Relaxed crystal structures

BaPdH2 (P4/mbm), relaxed in r2SCAN:
{"group": "P4/mbm", "cell": {"a": 5.844, "c": 3.812}, "sites": [["Ba", "2a", 0, 0, 0], ["Pd", "2c", 0, 0.5, 0.5], ["H", "4h", 0.2061, 0.7061, 0.5]]}

RhPdH2 (R-3m), relaxed in r2SCAN:
{"group": "R-3m", "cell": {"a": 2.86, "c": 14.303}, "sites": [["Rh", "3a", 0, 0, 0], ["Pd", "3b", 0, 0, 0.5], ["H", "6c", 0, 0, 0.2671]]}

NiPdH2 (I41/amd), relaxed in r2SCAN:
{"group": "I4_1/amd", "origin": 1, "cell": {"a": 3.837, "c": 8.183}, "sites": [["Ni", "4a", 0, 0, 0], ["Pd", "4b", 0, 0, 0.5], ["H", "8e", 0, 0, 0.2146]]}

NiPdH2 (Fdd2), relaxed in r2SCAN:
{"group": "Fdd2", "cell": {"a": 8.111, "b": 5.466, "c": 5.471}, "sites": [["Ni", "8a", 0, 0, 0], ["Pd", "8a", 0, 0, 0.5024], ["H", "16b", 0.2131, 0.0243, 0.0354]]}

SrCaH2 (R-3m), relaxed in r2SCAN:
{"group": "R-3m", "cell": {"a": 3.84, "c": 19.495}, "sites": [["Ca", "3a", 0, 0, 0], ["Sr", "3b", 0, 0, 0.5], ["H", "6c", 0, 0, 0.283]]}

NiRhH2 (R-3m), relaxed in PBEsol:
{"group": "R-3m", "cell": {"a": 2.738, "c": 13.142}, "sites": [["Ni", "3a", 0, 0, 0], ["Rh", "3b", 0, 0, 0.5], ["H", "6c", 0, 0, 0.2579]]}

NiRhH2 (I41/amd), relaxed in PBEsol:
{"group": "I4_1/amd", "origin": 1, "cell": {"a": 3.829, "c": 7.825}, "sites": [["Ni", "4a", 0, 0, 0], ["Rh", "4b", 0, 0, 0.5], ["H", "8e", 0, 0, 0.2459]]}

NiRhH2 (R-3m), relaxed in r2SCAN:
{"group": "R-3m", "cell": {"a": 2.742, "c": 26.528}, "sites": [["Ni", "6c", 0, 0, 0.3713], ["Rh", "6c", 0, 0, 0.121], ["H", "3a", 0, 0, 0], ["H", "3b", 0, 0, 0.5], ["H", "6c", 0, 0, 0.2577]]}

CaPdH2 (P4/mmm), relaxed in PBEsol:
{"group": "P4/mmm", "cell": {"a": 3.675, "c": 3.473}, "sites": [["Ca", "1d", 0.5, 0.5, 0.5], ["Pd", "1a", 0, 0, 0], ["H", "2f", 0, 0.5, 0]]}

NiRhH2 (C2/m), relaxed in PBEsol:
{"group": "C2/m", "cell": {"a": 9.084, "b": 2.749, "c": 4.684, "beta": 102.05}, "sites": [["Ni", "4i", 0.8683, 0, 0.1309], ["Rh", "4i", 0.6211, 0, 0.3614], ["H", "4i", 0.248, 0, 0.2248], ["H", "2c", 0, 0, 0.5], ["H", "2b", 0, 0.5, 0]]}

RhPdH2 (P4/nmm), relaxed in PBEsol:
{"group": "P4/nmm", "origin": 2, "cell": {"a": 2.832, "c": 8.199}, "sites": [["Rh", "2c", 0.25, 0.25, 0.1205], ["Pd", "2c", 0.25, 0.25, 0.6254], ["H", "2c", 0.25, 0.25, 0.8747], ["H", "2c", 0.25, 0.25, 0.3454]]}
